Relaxed surfaces of LaBCu2S4 (P3121)

Miller indices refer to the conventional cell with roughly a = 5.8 Å, c = 14.5 Å. A slab's termination, or an adsorbate's site, needn't be the most stable one. Unless it was free, the lattice is the bulk crystal's, which may come from another functional.

A (10-11) slab (9 B, 18 Cu, 9 La and 36 S atoms), relaxed in r2SCAN with the first 27 atoms held:
72
Lattice="5.834 0 0 2.917 15.3111 0 0 0 29.6199" pbc="T T F"
S 4.535 2.884 12.188
Cu 4.464 0.574 12.261
Cu 2.141 5.563 12.589
S 4.002 9.214 13.003
S 5.747 12.771 13.102
B 2.088 9.229 13.242
S 4.303 5.709 13.318
B 4.575 14.251 13.477
S 7.22 7.481 13.636
B 5.005 3.961 13.711
S 2.83 0.419 13.851
S 1.085 3.976 13.95
Cu 5.058 7.628 14.364
Cu 7.381 12.616 14.692
S 7.452 10.307 14.765
Cu 2.145 2.297 15.013
S 3.426 13.828 14.968
S 4.239 3.29 15.35
La 4.525 11.057 15.311
La 2.617 5.761 15.861
La 4.525 0.466 16.411
S 4.239 8.233 16.373
Cu 2.145 9.226 16.709
S 6.343 13.006 16.755
S 1.618 1.216 16.957
Cu 4.464 14.218 17.03
Cu 5.058 3.895 17.359
Cu 5.078 7.17 8.207
S 6.84 10.923 8.222
S 2.78 14.372 8.31
S 1.442 7.289 8.501
S 4.248 9.131 8.867
S 5.908 2.101 9.04
S 3.951 5.457 9.009
B 5.237 10.657 8.965
B 5.032 0.523 9.111
B 2.236 5.902 9.344
Cu 2.091 9.301 9.481
Cu 4.489 14.288 9.847
S 4.483 11.96 10.042
S 3.446 0.276 10.112
Cu 5.012 3.865 10.172
La 7.399 12.744 10.386
S 1.289 4.974 10.617
La 5.515 7.439 11.069
La 1.592 2.124 11.548
S 7.153 9.869 11.589
Cu 5.081 10.899 11.987
S 3.444 14.672 11.971
S 6.949 7.562 17.827
S 2.848 11.117 17.874
B 5.033 7.594 18.01
S 1.389 4.036 18.091
B 7.491 12.598 18.225
B 2.033 2.252 18.517
S 4.295 5.841 18.454
S 2.808 14.09 18.621
S 3.957 2.267 18.751
Cu 2.112 5.987 19.279
Cu 4.413 11.023 19.547
S 4.606 8.689 19.586
S 6.315 12.139 19.702
Cu 4.96 0.585 19.93
La 7.625 9.586 20.063
S 1.276 1.627 20.198
La 5.624 4.027 20.382
Cu 5.667 7.308 20.854
La 4.582 14.096 21.023
Cu 7.649 12.76 21.443
S 1.436 6.07 21.462
S 3.502 11.369 21.653
S 7.257 14.884 21.893

A (10-14) slab (12 B, 24 Cu, 12 La and 48 S atoms), relaxed in r2SCAN:
96
Lattice="5.834 0 0 0 24.8461 0 0 0 28.1399" pbc="T T F"
S 4.507 14.095 8.274
S 2.648 17.028 8.345
S 5.173 5.137 8.522
S 0.598 19.474 8.581
S 1.532 8.088 8.842
La 1.499 14.591 9.194
S 3.79 10.22 9.312
B 1.596 18.073 9.483
Cu 4.392 12.33 9.585
Cu 4.345 15.987 9.562
La 2.653 5.571 9.703
Cu 5.568 7.038 9.657
S 4.081 1.262 9.833
B 2.242 9.448 9.819
Cu 4.68 19.825 9.842
Cu 5.078 3.379 9.909
La 1.689 21.518 10.14
B 2.351 1.281 10.338
Cu 5.084 24.199 10.31
S 1.44 2.837 10.534
S 0.374 16.942 10.528
S 4.628 22.046 10.747
S 1.463 24.56 10.736
S 2.846 19.005 10.753
S 1.467 9.865 11.446
S 5.68 12.912 11.396
S 4.232 7.294 11.53
S 3.347 15.124 11.556
S 4.295 4.132 11.955
La 4.406 10.287 12.205
S 1.059 5.918 12.346
Cu 1.44 15.942 12.396
Cu 2.115 7.905 12.455
B 4.492 13.907 12.549
La 5.538 1.588 12.629
Cu 2.14 3.89 12.559
B 4.965 5.841 12.567
Cu 1.436 11.87 12.673
B 5.009 22.022 12.685
Cu 2.142 19.847 12.788
Cu 2.13 23.911 12.8
La 4.469 17.475 12.857
S 1.076 21.848 12.942
S 4.325 23.689 13.372
S 3.337 12.722 13.549
S 4.213 20.539 13.608
S 5.697 14.902 13.693
S 1.572 17.856 13.712
S 4.489 5.872 14.428
S 2.78 8.826 14.447
S 1.296 3.189 14.532
S 0.42 11.005 14.591
S 1.408 0.039 14.767
S 3.993 1.879 15.198
La 1.552 6.252 15.283
Cu 5.047 24.663 15.34
Cu 5.059 3.881 15.352
B 2.092 1.705 15.455
Cu 4.353 11.857 15.466
La 2.621 22.14 15.51
B 1.575 9.821 15.591
B 2.048 17.887 15.573
Cu 5.057 19.838 15.581
Cu 4.357 7.786 15.744
Cu 5.032 15.823 15.684
S 3.976 17.81 15.794
La 1.489 13.441 15.935
S 1.378 19.596 16.185
S 0.43 8.604 16.584
S 1.315 16.434 16.61
S 2.763 10.816 16.744
S 4.384 13.863 16.694
S 1.711 1.682 17.393
S 5.763 4.723 17.387
S 4.38 24.014 17.404
S 3.291 6.786 17.612
S 4.357 20.891 17.606
B 5.268 22.447 17.802
Cu 2.167 24.375 17.83
La 4.606 2.209 18
Cu 2.161 20.349 18.231
Cu 1.763 3.903 18.298
B 5.159 14.28 18.321
S 1.164 22.466 18.306
La 5.57 18.157 18.437
Cu 2.651 16.69 18.483
Cu 1.428 7.74 18.578
Cu 1.475 11.398 18.555
B 4.513 5.655 18.657
S 0.873 13.508 18.827
La 4.416 9.137 18.946
S 4.449 15.64 19.298
S 3.515 4.253 19.558
S 2.256 18.591 19.618
S 5.565 6.7 19.795
S 1.59 9.633 19.866

A (10-11) slab (9 B, 18 Cu, 9 La and 36 S atoms), relaxed in r2SCAN with the first 31 atoms held:
72
Lattice="5.834 0 0 2.917 15.3111 0 0 0 30.2694" pbc="T T F"
Cu 2.141 9.295 12.261
Cu 4.464 14.284 12.589
S 4.535 11.974 12.663
S 3.426 0.184 12.865
Cu 5.062 3.964 12.911
S 1.322 4.957 13.247
La 7.442 12.725 13.209
La 5.534 7.429 13.759
La 1.608 2.133 14.308
S 7.156 9.9 14.27
Cu 5.062 10.893 14.607
S 3.426 14.674 14.652
Cu 4.464 0.574 14.928
S 4.535 2.884 14.854
Cu 2.141 5.563 15.256
S 4.002 9.214 15.669
S 5.747 12.771 15.768
B 2.088 9.229 15.909
S 4.303 5.709 15.984
B 4.575 14.251 16.143
S 7.22 7.481 16.302
B 5.005 3.961 16.378
S 2.83 0.419 16.518
S 1.085 3.976 16.617
Cu 5.058 7.628 17.03
S 7.452 10.307 17.432
Cu 7.381 12.616 17.359
S 3.426 13.828 17.635
Cu 2.145 2.297 17.68
S 4.239 3.29 18.017
La 4.525 11.057 17.978
S 7.248 13.677 7.792
S 0.599 1.886 8.034
Cu 4.749 0.491 8.222
S 4.441 6.835 8.428
La 4.605 14.496 8.652
La 2.813 8.881 9.219
S 4.171 11.489 9.434
La 4.734 3.944 9.488
Cu 7.886 12.608 9.712
S 3.424 1.184 9.953
S 1.777 4.578 10.024
Cu 1.488 2.294 10.133
Cu 5.111 7.227 10.511
S 6.9 10.903 10.877
S 2.79 14.429 11.039
B 4.974 10.914 11.087
S 1.415 7.355 11.274
B 4.586 0.659 11.393
B 2.148 5.586 11.587
S 4.332 9.149 11.603
S 5.786 2.095 11.8
S 4.039 5.665 11.917
La 2.597 5.797 18.445
La 4.537 0.482 18.861
S 4.213 8.242 19.003
Cu 2.098 9.31 19.428
S 6.408 12.97 19.528
S 1.607 1.199 19.612
Cu 4.491 14.216 19.767
Cu 4.99 3.859 20.096
B 5.149 7.288 20.255
B 7.938 12.619 20.544
S 6.863 7.727 20.604
S 3 11.074 20.573
B 2.25 2.51 20.724
S 1.286 4.028 20.796
S 4.346 5.882 21.073
Cu 2.154 5.996 21.349
S 2.909 13.972 21.488
S 3.844 2.388 21.585
Cu 4.62 0.405 21.739

A (10-10) slab (9 B, 18 Cu, 9 La and 36 S atoms), relaxed in r2SCAN with the first 24 atoms held:
72
Lattice="5.834 0 0 0 14.4534 0 0 0 29.9254" pbc="T T F"
S 4.239 12.137 12.882
Cu 2.145 13.186 12.872
S 2.83 3.929 13.081
B 1.658 2.409 13.215
La 2.617 9.636 13.215
S 2.83 0.889 13.349
S 4.239 7.134 13.548
Cu 2.145 6.085 13.558
S 1.085 11.952 14.43
B 5.005 12.045 14.651
S 0.509 2.502 14.763
Cu 4.464 1.267 14.902
Cu 5.058 8.368 15.245
La 4.525 4.818 15.482
S 4.303 10.525 15.599
S 1.618 5.707 15.749
S 4.535 13.565 15.733
S 1.386 8.747 15.884
La 1.608 0 16.001
Cu 2.141 10.903 16.238
Cu 1.547 3.55 16.581
S 3.426 2.316 16.72
B 2.088 7.227 16.832
S 4.002 7.32 17.053
S 1.314 11.976 7.781
S 0.075 3.926 7.916
S 5.833 0.891 8.158
Cu 5.283 13.199 8.223
S 1.375 7.337 8.281
La 5.662 9.667 8.448
B 5.011 2.483 8.52
Cu 5.455 5.997 8.652
S 3.953 11.892 9.391
S 3.478 2.535 9.58
B 2.023 12.013 9.553
Cu 1.61 1.214 9.788
Cu 2.104 8.329 10.181
La 1.692 4.868 10.354
S 1.381 10.527 10.638
S 4.558 5.716 10.689
S 1.611 13.558 10.663
S 4.276 8.737 10.862
La 4.523 0.034 10.961
Cu 5.038 10.908 11.218
Cu 4.478 3.556 11.527
S 0.554 2.34 11.619
B 5.014 7.218 11.793
S 1.087 7.319 12.016
S 1.411 12.209 17.949
Cu 5.12 13.159 17.927
S 5.732 3.928 18.111
B 4.571 2.404 18.251
La 5.613 9.653 18.261
S 5.768 0.905 18.394
Cu 5.04 6.066 18.606
S 1.311 7.129 18.61
S 4.066 12.043 19.597
S 3.38 2.491 19.782
B 2.127 12.104 19.773
Cu 1.534 1.264 20.032
Cu 2.127 8.348 20.389
La 1.532 4.767 20.466
S 1.471 10.534 20.632
S 4.362 5.621 20.813
La 4.694 0.146 20.927
S 1.728 13.608 20.923
S 4.279 8.655 20.962
Cu 5.148 10.694 20.985
Cu 4.727 3.482 21.288
B 5.237 7.175 21.374
S 0.607 2.318 21.925
S 1.039 7.095 22.088

A (11-22) slab (12 B, 24 Cu, 12 La and 48 S atoms), relaxed in r2SCAN with the first 38 atoms held:
96
Lattice="10.1048 0 0 0 15.5865 0 0 0 26.6532" pbc="T T F"
S 2.518 14.713 11.398
S 6.267 0.822 11.507
B 3.617 5.92 11.501
S 2.534 7.505 11.634
S 9.772 0.561 11.658
S 1.547 10.892 11.805
S 8.557 11.065 11.875
S 5.187 12.611 11.856
Cu 0.343 6.957 11.981
La 7.319 8.333 11.958
Cu 4.71 14.867 12.028
S 2.384 2.033 12.32
B 1.436 0.36 12.402
Cu 3.366 9.531 12.375
Cu 8.075 1.399 12.879
B 0 10.548 12.905
S 7.721 3.681 12.985
S 3.838 5.117 13.241
Cu 6.739 11.648 13.23
S 9.971 8.7 13.423
S 0.333 5.201 13.53
La 5.052 2.396 13.795
Cu 2.029 3.75 13.828
La 2.786 12.801 13.761
S 7.571 13.621 14.103
B 8.669 4.828 14.206
S 1.215 15.316 14.212
S 7.587 6.413 14.339
S 4.72 15.056 14.363
S 6.6 9.8 14.51
S 3.505 9.973 14.58
S 0.134 11.519 14.561
Cu 5.395 5.865 14.686
La 2.267 7.241 14.663
Cu 9.762 13.775 14.733
S 7.436 0.941 15.025
Cu 8.418 8.439 15.08
B 6.488 14.855 15.107
S 4.034 7.289 7.744
S 0.483 7.632 8.178
Cu 6.684 14.022 8.465
S 7.487 0.396 8.562
S 1.076 1.943 8.668
La 4.975 4.673 8.664
Cu 2.221 6.371 8.742
La 2.453 15.09 8.665
S 4.634 1.723 8.839
S 7.703 8.603 8.884
S 6.48 11.957 8.937
S 3.423 12.166 9.11
S 0.038 13.658 9.051
B 9.096 7.47 9.177
Cu 9.676 0.338 9.319
Cu 5.49 7.987 9.314
La 2.552 9.403 9.304
S 7.334 3.249 9.494
B 6.392 1.533 9.654
Cu 8.08 10.627 9.769
Cu 2.887 2.408 10.088
B 5.005 11.706 10.145
S 2.643 4.763 10.256
S 8.942 6.203 10.505
Cu 1.581 12.716 10.47
S 4.977 9.806 10.718
La 10.073 3.354 10.949
S 5.417 6.309 10.932
Cu 7.059 4.789 11.131
La 7.953 13.886 11.08
Cu 3.037 0.242 15.657
S 2.685 2.589 15.684
B 5.085 9.541 15.668
S 8.863 4.049 15.964
Cu 1.68 10.525 15.954
S 4.943 7.632 16.169
S 5.373 4.059 16.364
La 7.753 11.75 16.365
B 3.541 3.947 16.538
La 10.073 1.3 16.555
Cu 7.088 2.513 16.72
S 2.502 12.536 16.795
S 6.26 14.213 16.923
Cu 4.699 12.638 16.958
S 9.746 13.879 17.145
Cu 0.336 5.046 17.18
La 7.35 6.185 17.217
S 1.487 8.712 17.319
S 8.439 8.878 17.304
S 5.314 10.511 17.264
B 1.494 13.985 17.266
S 2.538 5.164 17.415
Cu 3.182 7.293 17.475
B 9.973 8.01 17.785
S 2.254 15.523 17.79
Cu 7.969 15.22 17.964
S 8.227 1.741 18.527
S 9.734 6.499 18.774

A (0001) slab (6 B, 12 Cu, 6 La and 24 S atoms), relaxed in r2SCAN with the first 20 atoms held:
48
Lattice="5.834 0 0 0 10.1048 0 0 0 30.0934" pbc="T T F"
Cu 4.464 1.687 12.638
Cu 1.547 6.739 12.638
S 2.83 0.134 13.016
S 5.747 5.187 13.016
La 1.608 2.786 13.905
La 4.525 7.838 13.905
S 4.535 2.518 14.794
S 1.618 7.571 14.794
Cu 5.062 4.71 15.173
Cu 2.145 9.762 15.173
S 1.322 4.72 16.221
S 4.239 9.772 16.221
B 5.005 1.436 16.314
B 2.088 6.488 16.314
S 1.085 1.215 16.407
S 4.002 6.267 16.407
Cu 2.141 3.023 17.456
Cu 5.058 8.075 17.456
S 4.303 2.384 17.834
S 1.386 7.436 17.834
S 4.727 7.62 8.019
S 2.503 4.079 8.158
Cu 4.18 5.513 8.402
La 1.524 7.129 9.116
La 4.303 2.326 9.351
S 2.726 9.93 9.841
S 5.666 4.842 10.016
Cu 1.601 3.459 10.232
Cu 4.446 8.393 10.167
S 0.557 1.577 11.354
S 3.425 6.627 11.43
B 1.668 10.072 11.439
S 0.473 8.551 11.542
B 4.544 5.062 11.556
S 3.38 3.54 11.724
La 2.641 10.067 18.601
La 5.502 5.09 18.764
S 4.273 7.808 19.703
S 1.436 2.635 19.794
Cu 5.031 2.283 20.098
Cu 2.084 7.299 20.087
B 2.294 4.094 20.628
B 5.068 9.15 20.674
S 4.033 4.086 21.017
S 1.259 5.485 21.093
S 0.995 9.048 21.062
S 4.203 0.537 21.246
Cu 1.964 0.916 21.206

A (11-21) slab (12 B, 24 Cu, 12 La and 48 S atoms), relaxed in r2SCAN with the first 36 atoms held:
96
Lattice="10.1048 0 0 5.0524 14.7449 0 0 0 27.4033" pbc="T T F"
S 12.639 8.254 11.521
La 10.105 4.205 11.723
B 3.617 6.671 11.681
La 7.319 9.127 11.687
Cu 13.471 10.381 11.878
Cu 10.448 7.778 11.963
B 10.105 11.479 12.212
Cu 6.739 12.619 12.329
S 6.267 1.661 12.622
La 12.891 13.85 12.64
S 9.772 1.432 12.818
S 7.571 14.719 12.825
S 9.971 9.757 13.06
S 2.384 3 13.199
Cu 4.71 0.241 13.417
S 3.838 6.201 13.539
B 1.436 1.371 13.587
S 7.721 4.743 13.551
S 10.239 12.737 13.662
S 10.438 6.336 13.808
Cu 8.075 2.48 13.865
S 6.6 11.038 13.927
S 13.61 11.22 13.964
Cu 2.029 4.964 14.366
S 7.587 7.677 14.38
B 8.669 6.094 14.54
La 12.371 8.55 14.546
La 5.052 3.628 14.582
Cu 8.418 9.804 14.737
Cu 5.395 7.201 14.822
B 5.052 10.901 15.071
Cu 11.791 12.042 15.189
S 1.215 1.083 15.482
La 7.838 13.273 15.499
S 4.72 0.855 15.677
S 12.623 14.142 15.685
S 4.085 7.3 7.747
S 10.614 7.777 8.111
S 13.627 12.277 8.138
S 6.608 12.492 8.17
S 7.72 8.876 8.641
La 12.746 9.712 8.847
Cu 12.351 6.621 8.882
La 4.999 4.901 9.12
B 9.121 7.811 9.11
Cu 5.522 8.293 9.175
Cu 7.977 11.034 9.15
B 5.072 12.144 9.258
Cu 12.186 13.158 9.638
S 1.082 2.307 9.658
S 4.651 2.046 9.841
S 7.491 0.578 9.921
La 7.55 14.597 9.887
S 7.365 3.622 10.212
S 5.049 10.355 10.234
Cu 9.681 0.87 10.553
S 8.932 6.789 10.642
B 6.404 1.966 10.675
S 2.657 5.313 10.673
S 5.101 13.323 10.839
Cu 2.898 2.974 10.935
S 11.636 11.53 11.032
S 5.428 6.937 11.066
S 8.571 11.873 11.114
Cu 7.039 5.444 11.514
S 4.965 9.168 15.948
S 7.391 2.435 16.068
Cu 14.808 14.439 16.286
S 2.692 4.164 16.412
S 8.892 5.651 16.413
B 6.467 0.79 16.49
S 5.114 12.15 16.535
Cu 3.025 1.837 16.812
S 5.381 5.746 16.817
S 11.639 10.411 16.798
S 8.538 10.67 16.862
B 3.552 5.65 17.017
La 7.436 7.975 17.274
Cu 3.223 9.056 17.308
Cu 7.083 4.294 17.449
Cu 10.427 6.93 17.44
La 10.058 3.068 17.462
S 2.534 6.992 17.673
Cu 6.847 11.747 17.836
B 10.093 10.312 18.025
La 12.735 12.802 18.208
S 6.217 0.508 18.383
S 9.745 0.175 18.646
B 1.484 0.348 18.812
S 9.742 8.588 18.785
S 7.566 13.583 18.814
Cu 9.769 13.652 18.782
S 2.23 1.969 18.962
Cu 8.012 1.616 19.184
S 8.221 3.8 19.351
S 10.439 11.601 19.389

A (10-12) slab (9 B, 18 Cu, 9 La and 36 S atoms), relaxed in r2SCAN:
72
Lattice="5.834 0 0 0 17.6354 0 0 0 27.5581" pbc="T T F"
S 1.008 8.907 7.861
S 4.322 6.969 7.957
S 0.628 14.842 8.174
S 1.447 3.262 8.362
B 5.207 8.482 8.485
Cu 5.601 2.002 8.565
S 2.672 12.457 8.739
Cu 2.364 7.383 8.896
La 1.708 17.309 8.944
Cu 4.707 15.582 9.253
S 4.586 0.297 9.392
B 1.626 13.822 9.484
La 5.543 5.102 9.782
S 4.411 9.588 9.761
La 1.474 10.393 10.334
Cu 4.3 12.025 10.27
S 2.856 15.124 10.378
Cu 2.059 2.837 10.504
S 0.391 13.105 10.848
S 1.312 7.231 10.857
B 4.983 0.956 11.226
S 4.258 2.739 11.283
Cu 5.036 8.124 11.432
S 1.064 0.907 11.465
S 3.969 6.205 12.045
Cu 2.133 16.616 12.004
S 1.369 4.347 12.172
B 2.051 6.157 12.272
S 3.344 11.698 12.407
S 4.21 17.501 12.594
Cu 5.03 4.278 12.863
Cu 1.441 12.789 12.936
La 4.473 14.397 12.867
S 5.689 9.615 13.039
S 1.563 15.05 13.544
La 2.602 2.107 13.779
B 4.479 10.925 13.779
S 1.563 6.799 14.014
S 5.689 12.235 14.519
Cu 1.441 9.061 14.622
La 4.473 7.453 14.691
Cu 5.03 17.572 14.695
S 4.21 4.348 14.964
S 3.344 10.152 15.151
B 2.051 15.693 15.287
S 1.369 17.503 15.386
S 3.969 15.645 15.513
Cu 2.133 5.233 15.554
S 1.064 3.308 16.093
Cu 5.036 13.726 16.126
S 4.258 1.476 16.275
B 4.983 3.259 16.332
S 0.391 8.745 16.71
S 1.312 14.619 16.701
Cu 2.059 1.377 17.054
S 2.856 6.725 17.18
La 1.474 11.456 17.224
Cu 4.3 9.824 17.288
S 4.411 12.262 17.797
La 5.543 16.748 17.776
B 1.626 8.028 18.074
S 4.586 3.918 18.166
Cu 4.707 6.268 18.305
La 1.708 4.541 18.614
Cu 2.364 14.466 18.662
S 2.672 9.393 18.819
Cu 5.601 2.212 18.993
B 5.207 13.367 19.073
S 1.447 0.953 19.196
S 0.628 7.008 19.384
S 4.322 14.881 19.601
S 1.008 12.943 19.697

A (01-13) slab (9 B, 18 Cu, 9 La and 36 S atoms), relaxed in r2SCAN with the first 31 atoms held:
72
Lattice="5.834 0 0 -2.917 20.9438 0 0 0 28.2835" pbc="T T F"
S 1.322 19.105 12.001
La 1.608 8.622 12.118
B 4.575 5.319 12.297
La 1.608 2.016 12.477
S -1.595 12.477 12.594
S 4.535 1.209 12.935
Cu -0.776 14.557 12.872
S 1.386 15.28 13.039
S -1.832 20.096 13.203
S 3.426 6.503 13.298
B 2.088 20.32 13.288
Cu 2.145 11.76 13.36
S -0.087 4.367 13.49
Cu 4.464 8.542 13.794
La -0.3 17.619 14.041
Cu 1.547 5.752 14.288
S 2.83 9.927 14.591
Cu 5.062 2.534 14.721
S 0.509 7.791 14.783
B 2.088 14.918 14.793
S -1.832 15.142 14.879
S 1.386 19.958 15.043
S 1.618 13.085 15.146
Cu -0.776 20.681 15.21
S 1.322 1.817 15.487
La -1.309 12.278 15.605
B 1.658 8.975 15.784
La 4.525 5.673 15.963
S 1.322 16.133 16.081
S 1.618 4.865 16.422
Cu 2.141 18.213 16.359
S 4.249 7.59 7.875
S 1.845 5.637 8.157
B 2.542 7.327 8.402
La 4.73 4.941 8.857
S 1.577 8.704 9.134
S -1.488 11.929 9.482
S 0.64 2.663 9.73
Cu 2.502 10.654 9.722
Cu -0.564 8.164 9.803
Cu 1.52 4.747 10.314
La 2.737 13.901 10.802
Cu 4.754 2.33 11.02
S -0.047 6.253 11.122
B -0.844 11.348 11.186
S -1.511 16.306 11.244
S 3.405 4.118 11.32
S 1.098 11.538 11.339
S -1.28 9.482 11.548
Cu -1.59 18.512 11.629
Cu 2.324 17.104 12.103
S 3.996 2.755 16.698
Cu -0.621 15.099 16.703
S -1.574 19.02 16.739
B 2.067 2.999 16.846
S 0.532 10.187 16.793
S 2.841 8.037 16.961
La 5.684 0.379 17.321
Cu 1.603 12.292 17.295
Cu 4.448 9.422 17.792
Cu 2.273 6.132 18.222
S 0.038 13.694 18.239
Cu -0.449 3.589 18.341
S 3.506 11.535 18.317
S 1.446 2.441 18.559
S 4.375 5.471 18.904
B -0.77 12.282 19.081
La 1.56 9.369 19.453
B -0.495 6.839 19.64
S 4.618 8.491 19.93
S 1.218 6.594 20.152
S 0.059 11.583 20.481

A (11-20) slab (12 B, 24 Cu, 12 La and 48 S atoms), relaxed in r2SCAN with the first 37 atoms held:
96
Lattice="10.1048 0 0 0 14.4534 0 0 0 27.521" pbc="T T F"
S 1.215 2.502 12.122
S 8.89 7.134 12.122
S 4.72 2.316 12.359
S 7.436 3.929 12.422
S 2.668 5.707 12.422
S 5.385 7.32 12.359
La 2.786 0 12.645
La 7.319 9.636 12.645
Cu 3.366 10.903 12.584
Cu 6.739 13.186 12.584
S 7.571 0.889 12.655
S 2.534 8.747 12.655
B 0 12.045 12.695
B 6.488 2.409 13.125
B 3.617 7.227 13.125
Cu 9.762 1.267 13.182
Cu 3.023 3.55 13.178
Cu 7.082 6.085 13.178
Cu 0.343 8.368 13.182
La 0 4.818 13.654
S 9.971 10.525 13.867
S 0.134 13.565 13.867
S 6.6 11.952 14.463
S 3.505 12.137 14.463
S 6.267 2.502 15.039
S 3.838 7.134 15.039
S 9.772 2.316 15.276
S 2.384 3.929 15.339
S 7.721 5.707 15.339
S 0.333 7.32 15.276
Cu 8.418 10.903 15.501
Cu 1.687 13.186 15.501
La 7.838 0 15.562
S 2.518 0.889 15.572
S 7.587 8.747 15.572
La 2.267 9.636 15.562
B 5.052 12.045 15.612
La 0 4.818 8.292
S 3.497 11.925 8.576
S 6.608 12.164 8.576
S 6.179 2.49 9.069
S 3.926 7.146 9.069
S 9.71 2.256 9.385
S 2.329 3.929 9.44
S 7.776 5.707 9.44
S 0.395 7.379 9.385
S 2.462 0.882 9.695
S 7.643 8.754 9.695
B 5.052 12.045 9.698
La 7.534 0.111 9.802
La 2.57 9.525 9.802
Cu 8.011 10.929 9.837
Cu 2.093 13.16 9.837
B 1.378 2.374 10.182
Cu 7.967 3.487 10.215
Cu 2.138 6.148 10.215
B 8.726 7.262 10.182
Cu 4.654 1.302 10.259
Cu 5.451 8.333 10.259
La 5.052 4.818 10.533
S 5.016 10.531 10.993
S 5.089 13.558 10.993
S 1.529 11.867 11.544
S 8.576 12.222 11.544
Cu 4.71 1.274 16.084
B 1.42 2.411 16.085
Cu 8.087 3.569 16.096
Cu 2.018 6.066 16.096
B 8.685 7.225 16.085
Cu 5.395 8.362 16.084
La 5.052 4.818 16.364
S 4.978 10.529 16.806
S 5.127 13.56 16.806
S 1.54 11.908 17.41
S 8.565 12.181 17.41
S 1.203 2.506 18.005
S 8.902 7.13 18.005
Cu 3.246 10.694 18.157
Cu 6.859 13.395 18.157
La 2.65 0.028 18.293
S 7.529 3.92 18.318
S 2.576 5.715 18.318
La 7.455 9.608 18.293
S 4.783 2.183 18.364
S 5.321 7.453 18.364
B 6.605 2.386 18.52
Cu 3.156 3.615 18.526
Cu 6.949 6.021 18.526
B 3.5 7.25 18.52
B 0 12.045 18.64
Cu 9.817 1.009 18.734
Cu 0.287 8.627 18.734
S 7.611 0.907 18.811
S 2.493 8.728 18.811
S 9.73 10.517 19.732
S 0.375 13.572 19.732
